Relaxed structures from a DFT study of these cases:
- a 2-atom Ir cluster on Rh(111)
- a single Ir adatom on Rh(111)
- a 3-atom Ir cluster on Rh(111)
- a 4-atom Ir cluster on Rh(111)
- a 5-atom Ir cluster on Rh(111)
- a 6-atom Ir cluster on Rh(111)

They can include metastable forms and reference structures, such as a clean host or a free molecule. Learned potentials proposed many of the starting structures, and made any amorphous part.

A slab (Ir3Rh64), relaxed in PBEsol with the first 32 atoms held:
67
Lattice="10.692 0 0 5.346 9.2596 0 0 0 25.047" pbc="T T F"
Rh 1.336 0.772 1.996
Rh 4.01 0.772 1.996
Rh 6.682 0.772 1.996
Rh 9.356 0.772 1.996
Rh 2.673 3.087 1.996
Rh 5.346 3.087 1.996
Rh 8.019 3.087 1.996
Rh 10.692 3.087 1.996
Rh 4.01 5.401 1.996
Rh 6.682 5.401 1.996
Rh 9.356 5.401 1.996
Rh 12.028 5.401 1.996
Rh 5.346 7.716 1.996
Rh 8.019 7.716 1.996
Rh 10.692 7.716 1.996
Rh 13.365 7.716 1.996
Rh 2.673 1.543 4.178
Rh 5.346 1.543 4.178
Rh 8.019 1.543 4.178
Rh 10.692 1.543 4.178
Rh 4.01 3.858 4.178
Rh 6.682 3.858 4.178
Rh 9.356 3.858 4.178
Rh 12.028 3.858 4.178
Rh 5.346 6.173 4.178
Rh 8.019 6.173 4.178
Rh 10.692 6.173 4.178
Rh 13.365 6.173 4.178
Rh 6.682 8.488 4.178
Rh 9.356 8.488 4.178
Rh 12.028 8.488 4.178
Rh 14.702 8.488 4.178
Rh 5.353 0.002 6.319
Rh 8.024 0.003 6.32
Rh 4.013 2.313 6.313
Rh 6.687 2.324 6.33
Rh 12.017 2.308 6.33
Rh 5.347 4.63 6.314
Rh 8.014 4.633 6.329
Rh 10.677 4.63 6.33
Rh 13.366 4.634 6.313
Rh 4.02 6.943 6.33
Rh 6.683 6.938 6.329
Rh 9.342 6.937 6.337
Rh 12.034 6.949 6.319
Rh 8.012 9.246 6.33
Rh 9.344 2.323 6.351
Rh 5.347 9.245 6.351
Rh 1.344 0.789 8.496
Rh 4.026 0.795 8.465
Rh 6.692 0.776 8.476
Rh 9.361 0.775 8.485
Rh 2.673 3.086 8.465
Rh 5.318 3.072 8.469
Rh 10.711 3.084 8.495
Rh 6.589 5.347 8.456
Rh 3.983 5.384 8.469
Rh 9.488 5.443 8.516
Rh 12.057 5.404 8.465
Rh 10.732 7.739 8.472
Rh 13.374 7.722 8.476
Rh 8.122 7.81 8.516
Rh 8.031 3.031 8.565
Rh 5.304 7.754 8.565
Ir 8.106 4.745 10.367
Ir 6.826 6.962 10.367
Ir 7.336 5.779 12.332

A slab (Ir3Rh64), relaxed in PBEsol with the first 32 atoms held:
67
Lattice="10.692 0 0 5.346 9.2596 0 0 0 25.047" pbc="T T F"
Rh 1.336 0.772 1.996
Rh 4.01 0.772 1.996
Rh 6.682 0.772 1.996
Rh 9.356 0.772 1.996
Rh 2.673 3.087 1.996
Rh 5.346 3.087 1.996
Rh 8.019 3.087 1.996
Rh 10.692 3.087 1.996
Rh 4.01 5.401 1.996
Rh 6.682 5.401 1.996
Rh 9.356 5.401 1.996
Rh 12.028 5.401 1.996
Rh 5.346 7.716 1.996
Rh 8.019 7.716 1.996
Rh 10.692 7.716 1.996
Rh 13.365 7.716 1.996
Rh 2.673 1.543 4.178
Rh 5.346 1.543 4.178
Rh 8.019 1.543 4.178
Rh 10.692 1.543 4.178
Rh 4.01 3.858 4.178
Rh 6.682 3.858 4.178
Rh 9.356 3.858 4.178
Rh 12.028 3.858 4.178
Rh 5.346 6.173 4.178
Rh 8.019 6.173 4.178
Rh 10.692 6.173 4.178
Rh 13.365 6.173 4.178
Rh 6.682 8.488 4.178
Rh 9.356 8.488 4.178
Rh 12.028 8.488 4.178
Rh 14.702 8.488 4.178
Rh 2.668 0.003 6.333
Rh 8.005 0.004 6.335
Rh 10.688 0.008 6.318
Rh 1.337 2.316 6.329
Rh 4.005 2.321 6.332
Rh 6.676 2.311 6.33
Rh 9.368 2.319 6.328
Rh 5.349 4.624 6.315
Rh 8.025 4.627 6.321
Rh 10.695 4.618 6.327
Rh 13.357 4.631 6.318
Rh 6.691 6.947 6.316
Rh 9.357 6.955 6.33
Rh 12.018 6.956 6.335
Rh 14.69 6.952 6.319
Rh 5.333 0.009 6.363
Rh 1.285 0.672 8.533
Rh 3.936 0.817 8.518
Rh 6.81 0.829 8.536
Rh 9.376 0.765 8.467
Rh 5.38 3.115 8.479
Rh 8.047 3.105 8.476
Rh 10.725 3.068 8.521
Rh 2.733 3.183 8.532
Rh 4.027 5.418 8.463
Rh 6.691 5.398 8.467
Rh 9.355 5.368 8.476
Rh 12.045 5.388 8.468
Rh 10.707 7.577 8.536
Rh 5.342 7.695 8.463
Rh 8.015 7.675 8.48
Rh 13.374 7.712 8.487
Ir 10.724 9.24 10.293
Ir 2.459 1.668 10.399
Ir 3.966 0.802 11.927

A slab (Ir3Rh64, net moment 2.4 μB), relaxed in r2SCAN+rVV10 with the first 32 atoms held:
67
Lattice="10.7147 0 0 5.3573 9.2792 0 0 0 25.1" pbc="T T F"
Rh 1.339 0.774 2
Rh 4.019 0.774 2
Rh 6.696 0.774 2
Rh 9.376 0.774 2
Rh 2.679 3.093 2
Rh 5.357 3.093 2
Rh 8.036 3.093 2
Rh 10.715 3.093 2
Rh 4.019 5.412 2
Rh 6.696 5.412 2
Rh 9.376 5.412 2
Rh 12.054 5.412 2
Rh 5.357 7.732 2
Rh 8.036 7.732 2
Rh 10.715 7.732 2
Rh 13.393 7.732 2
Rh 2.679 1.546 4.187
Rh 5.357 1.546 4.187
Rh 8.036 1.546 4.187
Rh 10.715 1.546 4.187
Rh 4.019 3.866 4.187
Rh 6.696 3.866 4.187
Rh 9.376 3.866 4.187
Rh 12.054 3.866 4.187
Rh 5.357 6.186 4.187
Rh 8.036 6.186 4.187
Rh 10.715 6.186 4.187
Rh 13.393 6.186 4.187
Rh 6.696 8.506 4.187
Rh 9.376 8.506 4.187
Rh 12.054 8.506 4.187
Rh 14.733 8.506 4.187
Rh 2.677 0 6.339
Rh 4.01 2.316 6.345
Rh 6.698 2.321 6.332
Rh 9.375 2.321 6.337
Rh 12.049 2.317 6.349
Rh 5.362 4.642 6.34
Rh 8.043 4.641 6.343
Rh 10.714 4.638 6.339
Rh 13.386 4.635 6.345
Rh 4.019 6.959 6.332
Rh 6.702 6.964 6.343
Rh 5.358 9.278 6.337
Rh 13.386 9.275 6.335
Rh 12.04 6.945 6.362
Rh 9.367 6.955 6.385
Rh 10.695 9.274 6.362
Rh 1.29 0.708 8.501
Rh 6.702 0.774 8.497
Rh 9.35 0.759 8.491
Rh 2.755 3.137 8.503
Rh 5.379 3.105 8.493
Rh 8.014 3.087 8.501
Rh 10.634 3.083 8.501
Rh 4.039 5.425 8.493
Rh 6.712 5.421 8.502
Rh 5.342 7.716 8.501
Rh 10.722 7.737 8.528
Rh 13.397 7.737 8.497
Rh 4.083 0.803 8.57
Rh 9.36 5.421 8.583
Rh 12.113 5.454 8.569
Rh 8.036 7.715 8.583
Ir 1.475 2.398 10.437
Ir 2.71 0.336 10.525
Ir 11.021 4.498 10.525

A slab (Ir3Rh64), relaxed in RPBE with the first 32 atoms held:
67
Lattice="10.9002 0 0 5.4501 9.4399 0 0 0 25.5347" pbc="T T F"
Rh 1.362 0.787 2.035
Rh 4.088 0.787 2.035
Rh 6.812 0.787 2.035
Rh 9.538 0.787 2.035
Rh 2.725 3.147 2.035
Rh 5.45 3.147 2.035
Rh 8.175 3.147 2.035
Rh 10.9 3.147 2.035
Rh 4.088 5.506 2.035
Rh 6.812 5.506 2.035
Rh 9.538 5.506 2.035
Rh 12.262 5.506 2.035
Rh 5.45 7.866 2.035
Rh 8.175 7.866 2.035
Rh 10.9 7.866 2.035
Rh 13.625 7.866 2.035
Rh 2.725 1.573 4.259
Rh 5.45 1.573 4.259
Rh 8.175 1.573 4.259
Rh 10.9 1.573 4.259
Rh 4.088 3.933 4.259
Rh 6.812 3.933 4.259
Rh 9.538 3.933 4.259
Rh 12.262 3.933 4.259
Rh 5.45 6.293 4.259
Rh 8.175 6.293 4.259
Rh 10.9 6.293 4.259
Rh 13.625 6.293 4.259
Rh 6.812 8.653 4.259
Rh 9.538 8.653 4.259
Rh 12.262 8.653 4.259
Rh 14.988 8.653 4.259
Rh 0.005 0.001 6.442
Rh 2.722 0.002 6.446
Rh 4.079 2.355 6.449
Rh 6.814 2.361 6.429
Rh 9.542 2.364 6.442
Rh 5.455 4.722 6.437
Rh 8.184 4.722 6.443
Rh 10.901 4.716 6.446
Rh 13.617 4.714 6.448
Rh 4.089 7.08 6.429
Rh 6.819 7.086 6.443
Rh 13.618 9.435 6.432
Rh 12.257 2.357 6.46
Rh 9.528 7.074 6.487
Rh 12.248 7.061 6.465
Rh 10.876 9.437 6.465
Rh 6.818 0.789 8.625
Rh 9.507 0.769 8.623
Rh 8.151 3.141 8.631
Rh 2.812 3.197 8.646
Rh 5.477 3.161 8.622
Rh 4.114 5.522 8.622
Rh 6.83 5.516 8.633
Rh 5.433 7.848 8.631
Rh 13.631 7.87 8.625
Rh 1.31 0.717 8.657
Rh 4.155 0.817 8.725
Rh 10.813 3.135 8.657
Rh 9.527 5.511 8.721
Rh 12.323 5.55 8.725
Rh 8.174 7.854 8.721
Rh 10.911 7.872 8.657
Ir 1.523 2.452 10.608
Ir 2.76 0.365 10.714
Ir 11.235 4.567 10.714

A slab (Ir3Rh64, net moment 3.1 μB), relaxed in r2SCAN+rVV10 with the first 32 atoms held:
67
Lattice="10.7147 0 0 5.3573 9.2792 0 0 0 25.1" pbc="T T F"
Rh 1.339 0.774 2
Rh 4.019 0.774 2
Rh 6.696 0.774 2
Rh 9.376 0.774 2
Rh 2.679 3.093 2
Rh 5.357 3.093 2
Rh 8.036 3.093 2
Rh 10.715 3.093 2
Rh 4.019 5.412 2
Rh 6.696 5.412 2
Rh 9.376 5.412 2
Rh 12.054 5.412 2
Rh 5.357 7.732 2
Rh 8.036 7.732 2
Rh 10.715 7.732 2
Rh 13.393 7.732 2
Rh 2.679 1.546 4.187
Rh 5.357 1.546 4.187
Rh 8.036 1.546 4.187
Rh 10.715 1.546 4.187
Rh 4.019 3.866 4.187
Rh 6.696 3.866 4.187
Rh 9.376 3.866 4.187
Rh 12.054 3.866 4.187
Rh 5.357 6.186 4.187
Rh 8.036 6.186 4.187
Rh 10.715 6.186 4.187
Rh 13.393 6.186 4.187
Rh 6.696 8.506 4.187
Rh 9.376 8.506 4.187
Rh 12.054 8.506 4.187
Rh 14.733 8.506 4.187
Rh 2.672 0.003 6.345
Rh 10.708 0.006 6.335
Rh 4.012 2.324 6.345
Rh 6.686 2.317 6.345
Rh 9.385 2.324 6.345
Rh 12.052 2.321 6.341
Rh 5.36 4.632 6.335
Rh 8.041 4.636 6.34
Rh 10.716 4.628 6.345
Rh 13.385 4.641 6.334
Rh 6.704 6.96 6.335
Rh 9.373 6.969 6.345
Rh 14.721 6.965 6.338
Rh 5.342 0.008 6.377
Rh 8.021 0.005 6.351
Rh 12.042 6.97 6.351
Rh 3.944 0.816 8.542
Rh 9.396 0.764 8.495
Rh 5.39 3.117 8.507
Rh 8.063 3.108 8.504
Rh 10.746 3.075 8.545
Rh 4.034 5.428 8.493
Rh 6.705 5.408 8.498
Rh 9.375 5.381 8.504
Rh 12.072 5.399 8.494
Rh 5.352 7.711 8.493
Rh 8.031 7.692 8.507
Rh 13.402 7.727 8.514
Rh 1.287 0.671 8.552
Rh 6.824 0.828 8.556
Rh 2.74 3.189 8.552
Rh 10.73 7.594 8.556
Ir 10.753 9.257 10.319
Ir 2.456 1.675 10.422
Ir 3.968 0.798 11.943

A slab (Ir3Rh64), relaxed in RPBE with the first 32 atoms held:
67
Lattice="10.9002 0 0 5.4501 9.4399 0 0 0 25.5347" pbc="T T F"
Rh 1.362 0.787 2.035
Rh 4.088 0.787 2.035
Rh 6.812 0.787 2.035
Rh 9.538 0.787 2.035
Rh 2.725 3.147 2.035
Rh 5.45 3.147 2.035
Rh 8.175 3.147 2.035
Rh 10.9 3.147 2.035
Rh 4.088 5.506 2.035
Rh 6.812 5.506 2.035
Rh 9.538 5.506 2.035
Rh 12.262 5.506 2.035
Rh 5.45 7.866 2.035
Rh 8.175 7.866 2.035
Rh 10.9 7.866 2.035
Rh 13.625 7.866 2.035
Rh 2.725 1.573 4.259
Rh 5.45 1.573 4.259
Rh 8.175 1.573 4.259
Rh 10.9 1.573 4.259
Rh 4.088 3.933 4.259
Rh 6.812 3.933 4.259
Rh 9.538 3.933 4.259
Rh 12.262 3.933 4.259
Rh 5.45 6.293 4.259
Rh 8.175 6.293 4.259
Rh 10.9 6.293 4.259
Rh 13.625 6.293 4.259
Rh 6.812 8.653 4.259
Rh 9.538 8.653 4.259
Rh 12.262 8.653 4.259
Rh 14.988 8.653 4.259
Rh 10.897 0.009 6.438
Rh 6.803 2.353 6.449
Rh 9.549 2.364 6.444
Rh 12.261 2.36 6.447
Rh 5.452 4.712 6.432
Rh 8.181 4.716 6.438
Rh 10.902 4.708 6.444
Rh 13.616 4.718 6.438
Rh 6.82 7.082 6.432
Rh 9.539 7.091 6.449
Rh 14.975 7.087 6.436
Rh 2.719 0.003 6.451
Rh 5.434 0.009 6.482
Rh 8.159 0.005 6.454
Rh 4.081 2.363 6.451
Rh 12.25 7.091 6.454
Rh 9.56 0.779 8.628
Rh 5.486 3.176 8.636
Rh 8.204 3.163 8.636
Rh 4.105 5.522 8.624
Rh 6.821 5.501 8.625
Rh 9.537 5.473 8.636
Rh 12.28 5.49 8.627
Rh 5.445 7.844 8.623
Rh 8.167 7.821 8.636
Rh 13.637 7.86 8.646
Rh 1.31 0.685 8.706
Rh 4.012 0.83 8.685
Rh 6.943 0.841 8.707
Rh 10.931 3.128 8.68
Rh 2.787 3.242 8.706
Rh 10.918 7.725 8.707
Ir 10.925 9.425 10.488
Ir 2.522 1.69 10.599
Ir 4.044 0.808 12.156

A slab (Ir4Rh64), relaxed in PBEsol with the first 32 atoms held:
68
Lattice="10.692 0 0 5.346 9.2596 0 0 0 25.047" pbc="T T F"
Rh 1.336 0.772 1.996
Rh 4.01 0.772 1.996
Rh 6.682 0.772 1.996
Rh 9.356 0.772 1.996
Rh 2.673 3.087 1.996
Rh 5.346 3.087 1.996
Rh 8.019 3.087 1.996
Rh 10.692 3.087 1.996
Rh 4.01 5.401 1.996
Rh 6.682 5.401 1.996
Rh 9.356 5.401 1.996
Rh 12.028 5.401 1.996
Rh 5.346 7.716 1.996
Rh 8.019 7.716 1.996
Rh 10.692 7.716 1.996
Rh 13.365 7.716 1.996
Rh 2.673 1.543 4.178
Rh 5.346 1.543 4.178
Rh 8.019 1.543 4.178
Rh 10.692 1.543 4.178
Rh 4.01 3.858 4.178
Rh 6.682 3.858 4.178
Rh 9.356 3.858 4.178
Rh 12.028 3.858 4.178
Rh 5.346 6.173 4.178
Rh 8.019 6.173 4.178
Rh 10.692 6.173 4.178
Rh 13.365 6.173 4.178
Rh 6.682 8.488 4.178
Rh 9.356 8.488 4.178
Rh 12.028 8.488 4.178
Rh 14.702 8.488 4.178
Rh 2.667 0.004 6.28
Rh 5.354 0.001 6.327
Rh 8.014 0.006 6.339
Rh 10.686 0.001 6.349
Rh 4.006 2.328 6.311
Rh 9.356 2.316 6.336
Rh 12.026 2.321 6.35
Rh 5.354 4.626 6.327
Rh 10.685 4.632 6.34
Rh 13.357 4.633 6.339
Rh 6.67 6.942 6.312
Rh 9.359 6.939 6.326
Rh 12.023 6.948 6.341
Rh 14.696 6.952 6.338
Rh 6.681 2.312 6.354
Rh 8.022 4.634 6.354
Rh 3.998 0.797 8.345
Rh 7.992 7.716 8.345
Rh 1.288 0.801 8.529
Rh 9.329 0.779 8.495
Rh 5.348 3.106 8.497
Rh 8.017 3.089 8.494
Rh 10.673 3.108 8.497
Rh 4.018 5.398 8.479
Rh 6.668 5.393 8.498
Rh 12.049 5.38 8.489
Rh 10.763 7.676 8.529
Rh 13.394 7.711 8.487
Rh 6.704 0.779 8.594
Rh 2.671 3.108 8.597
Rh 9.361 5.38 8.594
Rh 5.328 7.709 8.598
Ir 4.964 0.093 10.499
Ir 2.89 1.303 10.533
Ir 9.084 7.229 10.499
Ir 6.999 8.423 10.533

A slab (Ir4Rh64), relaxed in PBEsol with the first 32 atoms held:
68
Lattice="10.692 0 0 5.346 9.2596 0 0 0 25.047" pbc="T T F"
Rh 1.336 0.772 1.996
Rh 4.01 0.772 1.996
Rh 6.682 0.772 1.996
Rh 9.356 0.772 1.996
Rh 2.673 3.087 1.996
Rh 5.346 3.087 1.996
Rh 8.019 3.087 1.996
Rh 10.692 3.087 1.996
Rh 4.01 5.401 1.996
Rh 6.682 5.401 1.996
Rh 9.356 5.401 1.996
Rh 12.028 5.401 1.996
Rh 5.346 7.716 1.996
Rh 8.019 7.716 1.996
Rh 10.692 7.716 1.996
Rh 13.365 7.716 1.996
Rh 2.673 1.543 4.178
Rh 5.346 1.543 4.178
Rh 8.019 1.543 4.178
Rh 10.692 1.543 4.178
Rh 4.01 3.858 4.178
Rh 6.682 3.858 4.178
Rh 9.356 3.858 4.178
Rh 12.028 3.858 4.178
Rh 5.346 6.173 4.178
Rh 8.019 6.173 4.178
Rh 10.692 6.173 4.178
Rh 13.365 6.173 4.178
Rh 6.682 8.488 4.178
Rh 9.356 8.488 4.178
Rh 12.028 8.488 4.178
Rh 14.702 8.488 4.178
Rh 2.673 0.002 6.324
Rh 8.02 0.006 6.314
Rh 1.338 2.314 6.324
Rh 4.009 2.314 6.325
Rh 6.683 2.304 6.341
Rh 9.356 2.304 6.341
Rh 5.337 4.636 6.341
Rh 8.02 4.63 6.338
Rh 10.703 4.636 6.341
Rh 13.366 4.643 6.34
Rh 4.015 6.942 6.314
Rh 12.024 6.942 6.314
Rh 6.673 6.951 6.34
Rh 9.367 6.951 6.341
Rh 10.704 9.253 6.34
Rh 16.026 9.253 6.341
Rh 13.366 7.716 8.346
Rh 1.343 0.775 8.479
Rh 4.005 0.776 8.479
Rh 6.641 0.831 8.537
Rh 9.398 0.831 8.538
Rh 2.675 3.08 8.479
Rh 5.347 3.087 8.48
Rh 8.021 3.103 8.498
Rh 10.693 3.087 8.479
Rh 4.04 5.336 8.537
Rh 12.002 5.337 8.538
Rh 6.698 5.394 8.498
Rh 9.344 5.395 8.498
Rh 5.419 7.723 8.538
Rh 8.021 7.717 8.479
Rh 10.623 7.725 8.538
Ir 12.059 6.963 10.428
Ir 14.673 6.963 10.427
Ir 13.365 9.226 10.426
Ir 13.367 7.717 12.338

A slab (Ir4Rh64, net moment 2.2 μB), relaxed in r2SCAN+rVV10 with the first 32 atoms held:
68
Lattice="10.7147 0 0 5.3573 9.2792 0 0 0 25.1" pbc="T T F"
Rh 1.339 0.774 2
Rh 4.019 0.774 2
Rh 6.696 0.774 2
Rh 9.376 0.774 2
Rh 2.679 3.093 2
Rh 5.357 3.093 2
Rh 8.036 3.093 2
Rh 10.715 3.093 2
Rh 4.019 5.412 2
Rh 6.696 5.412 2
Rh 9.376 5.412 2
Rh 12.054 5.412 2
Rh 5.357 7.732 2
Rh 8.036 7.732 2
Rh 10.715 7.732 2
Rh 13.393 7.732 2
Rh 2.679 1.546 4.187
Rh 5.357 1.546 4.187
Rh 8.036 1.546 4.187
Rh 10.715 1.546 4.187
Rh 4.019 3.866 4.187
Rh 6.696 3.866 4.187
Rh 9.376 3.866 4.187
Rh 12.054 3.866 4.187
Rh 5.357 6.186 4.187
Rh 8.036 6.186 4.187
Rh 10.715 6.186 4.187
Rh 13.393 6.186 4.187
Rh 6.696 8.506 4.187
Rh 9.376 8.506 4.187
Rh 12.054 8.506 4.187
Rh 14.733 8.506 4.187
Rh 2.673 0.003 6.295
Rh 5.362 0 6.338
Rh 4.016 2.329 6.327
Rh 5.364 4.636 6.348
Rh 6.688 6.956 6.326
Rh 9.377 6.955 6.338
Rh 8.029 0.003 6.355
Rh 10.707 0.001 6.36
Rh 6.694 2.316 6.371
Rh 9.372 2.322 6.356
Rh 12.049 2.326 6.36
Rh 8.038 4.644 6.371
Rh 10.709 4.644 6.356
Rh 13.387 4.64 6.358
Rh 12.052 6.96 6.353
Rh 14.729 6.964 6.358
Rh 4.001 0.792 8.38
Rh 8.011 7.738 8.38
Rh 1.268 0.814 8.537
Rh 9.341 0.781 8.525
Rh 5.357 3.109 8.524
Rh 8.032 3.095 8.526
Rh 10.691 3.119 8.525
Rh 4.023 5.41 8.509
Rh 6.683 5.405 8.524
Rh 12.073 5.391 8.518
Rh 10.786 7.691 8.541
Rh 13.422 7.727 8.518
Rh 6.709 0.776 8.615
Rh 2.674 3.109 8.621
Rh 9.379 5.401 8.615
Rh 5.341 7.728 8.621
Ir 4.983 0.077 10.548
Ir 9.121 7.245 10.547
Ir 2.881 1.295 10.576
Ir 7.015 8.456 10.576

A slab (Ir4Rh64), relaxed in RPBE with the first 32 atoms held:
68
Lattice="10.9002 0 0 5.4501 9.4399 0 0 0 25.5347" pbc="T T F"
Rh 1.362 0.787 2.035
Rh 4.088 0.787 2.035
Rh 6.812 0.787 2.035
Rh 9.538 0.787 2.035
Rh 2.725 3.147 2.035
Rh 5.45 3.147 2.035
Rh 8.175 3.147 2.035
Rh 10.9 3.147 2.035
Rh 4.088 5.506 2.035
Rh 6.812 5.506 2.035
Rh 9.538 5.506 2.035
Rh 12.262 5.506 2.035
Rh 5.45 7.866 2.035
Rh 8.175 7.866 2.035
Rh 10.9 7.866 2.035
Rh 13.625 7.866 2.035
Rh 2.725 1.573 4.259
Rh 5.45 1.573 4.259
Rh 8.175 1.573 4.259
Rh 10.9 1.573 4.259
Rh 4.088 3.933 4.259
Rh 6.812 3.933 4.259
Rh 9.538 3.933 4.259
Rh 12.262 3.933 4.259
Rh 5.45 6.293 4.259
Rh 8.175 6.293 4.259
Rh 10.9 6.293 4.259
Rh 13.625 6.293 4.259
Rh 6.812 8.653 4.259
Rh 9.538 8.653 4.259
Rh 12.262 8.653 4.259
Rh 14.988 8.653 4.259
Rh 2.72 0.003 6.398
Rh 5.456 0.001 6.447
Rh 4.083 2.372 6.429
Rh 5.457 4.716 6.443
Rh 6.8 7.078 6.43
Rh 9.54 7.074 6.447
Rh 8.169 0.006 6.458
Rh 10.895 0.001 6.47
Rh 6.811 2.356 6.472
Rh 9.537 2.36 6.454
Rh 12.259 2.364 6.469
Rh 8.178 4.724 6.472
Rh 10.892 4.722 6.458
Rh 13.616 4.722 6.457
Rh 12.256 7.084 6.46
Rh 14.982 7.087 6.457
Rh 4.076 0.813 8.507
Rh 8.146 7.864 8.506
Rh 4.096 5.502 8.639
Rh 12.283 5.484 8.648
Rh 13.655 7.861 8.648
Rh 1.311 0.816 8.695
Rh 9.508 0.795 8.657
Rh 8.172 3.148 8.655
Rh 5.451 3.167 8.655
Rh 10.878 3.168 8.657
Rh 6.796 5.496 8.655
Rh 10.972 7.825 8.696
Rh 6.833 0.793 8.763
Rh 2.722 3.168 8.767
Rh 9.542 5.486 8.763
Rh 5.43 7.859 8.768
Ir 5.048 0.093 10.7
Ir 2.947 1.319 10.736
Ir 9.255 7.381 10.7
Ir 7.143 8.588 10.736

A slab (Ir4Rh64, net moment 0.9 μB), relaxed in r2SCAN+rVV10 with the first 32 atoms held:
68
Lattice="10.7147 0 0 5.3573 9.2792 0 0 0 25.1" pbc="T T F"
Rh 1.339 0.774 2
Rh 4.019 0.774 2
Rh 6.696 0.774 2
Rh 9.376 0.774 2
Rh 2.679 3.093 2
Rh 5.357 3.093 2
Rh 8.036 3.093 2
Rh 10.715 3.093 2
Rh 4.019 5.412 2
Rh 6.696 5.412 2
Rh 9.376 5.412 2
Rh 12.054 5.412 2
Rh 5.357 7.732 2
Rh 8.036 7.732 2
Rh 10.715 7.732 2
Rh 13.393 7.732 2
Rh 2.679 1.546 4.187
Rh 5.357 1.546 4.187
Rh 8.036 1.546 4.187
Rh 10.715 1.546 4.187
Rh 4.019 3.866 4.187
Rh 6.696 3.866 4.187
Rh 9.376 3.866 4.187
Rh 12.054 3.866 4.187
Rh 5.357 6.186 4.187
Rh 8.036 6.186 4.187
Rh 10.715 6.186 4.187
Rh 13.393 6.186 4.187
Rh 6.696 8.506 4.187
Rh 9.376 8.506 4.187
Rh 12.054 8.506 4.187
Rh 14.733 8.506 4.187
Rh 2.679 0.001 6.345
Rh 8.036 0.009 6.319
Rh 1.34 2.319 6.345
Rh 4.017 2.319 6.345
Rh 4.026 6.955 6.319
Rh 12.046 6.955 6.319
Rh 6.697 2.309 6.358
Rh 9.375 2.309 6.358
Rh 5.348 4.645 6.358
Rh 8.036 4.639 6.361
Rh 10.723 4.644 6.358
Rh 13.393 4.655 6.355
Rh 6.688 6.964 6.358
Rh 9.384 6.964 6.358
Rh 10.728 9.271 6.356
Rh 16.058 9.271 6.356
Rh 13.393 7.732 8.364
Rh 1.345 0.776 8.512
Rh 4.012 0.776 8.512
Rh 2.679 3.086 8.512
Rh 5.357 3.093 8.512
Rh 8.036 3.106 8.527
Rh 10.714 3.093 8.513
Rh 6.708 5.406 8.527
Rh 9.363 5.406 8.527
Rh 8.036 7.732 8.513
Rh 6.653 0.831 8.564
Rh 9.419 0.831 8.564
Rh 4.046 5.346 8.564
Rh 12.025 5.346 8.564
Rh 5.429 7.742 8.564
Rh 10.642 7.741 8.564
Ir 12.086 6.978 10.455
Ir 14.701 6.978 10.455
Ir 13.394 9.243 10.455
Ir 13.394 7.733 12.376

A slab (Ir4Rh64), relaxed in RPBE with the first 32 atoms held:
68
Lattice="10.9002 0 0 5.4501 9.4399 0 0 0 25.5347" pbc="T T F"
Rh 1.362 0.787 2.035
Rh 4.088 0.787 2.035
Rh 6.812 0.787 2.035
Rh 9.538 0.787 2.035
Rh 2.725 3.147 2.035
Rh 5.45 3.147 2.035
Rh 8.175 3.147 2.035
Rh 10.9 3.147 2.035
Rh 4.088 5.506 2.035
Rh 6.812 5.506 2.035
Rh 9.538 5.506 2.035
Rh 12.262 5.506 2.035
Rh 5.45 7.866 2.035
Rh 8.175 7.866 2.035
Rh 10.9 7.866 2.035
Rh 13.625 7.866 2.035
Rh 2.725 1.573 4.259
Rh 5.45 1.573 4.259
Rh 8.175 1.573 4.259
Rh 10.9 1.573 4.259
Rh 4.088 3.933 4.259
Rh 6.812 3.933 4.259
Rh 9.538 3.933 4.259
Rh 12.262 3.933 4.259
Rh 5.45 6.293 4.259
Rh 8.175 6.293 4.259
Rh 10.9 6.293 4.259
Rh 13.625 6.293 4.259
Rh 6.812 8.653 4.259
Rh 9.538 8.653 4.259
Rh 12.262 8.653 4.259
Rh 14.988 8.653 4.259
Rh 2.725 0.002 6.443
Rh 8.175 0.005 6.432
Rh 1.364 2.359 6.443
Rh 4.086 2.359 6.443
Rh 4.092 7.077 6.432
Rh 12.258 7.077 6.432
Rh 6.812 2.347 6.46
Rh 9.538 2.347 6.46
Rh 5.439 4.726 6.46
Rh 8.175 4.72 6.455
Rh 10.912 4.726 6.46
Rh 13.625 4.735 6.46
Rh 6.801 7.086 6.46
Rh 9.549 7.087 6.46
Rh 10.913 9.432 6.46
Rh 16.337 9.432 6.46
Rh 13.625 7.866 8.504
Rh 1.368 0.789 8.641
Rh 4.082 0.79 8.64
Rh 2.725 3.14 8.64
Rh 5.45 3.147 8.64
Rh 10.9 3.147 8.64
Rh 8.175 7.866 8.64
Rh 6.771 0.847 8.706
Rh 9.579 0.848 8.706
Rh 8.175 3.164 8.657
Rh 4.12 5.441 8.706
Rh 12.231 5.441 8.706
Rh 6.828 5.498 8.657
Rh 9.522 5.498 8.657
Rh 5.523 7.872 8.706
Rh 10.827 7.872 8.706
Ir 12.299 7.101 10.621
Ir 14.952 7.101 10.621
Ir 13.626 9.399 10.621
Ir 13.626 7.867 12.561
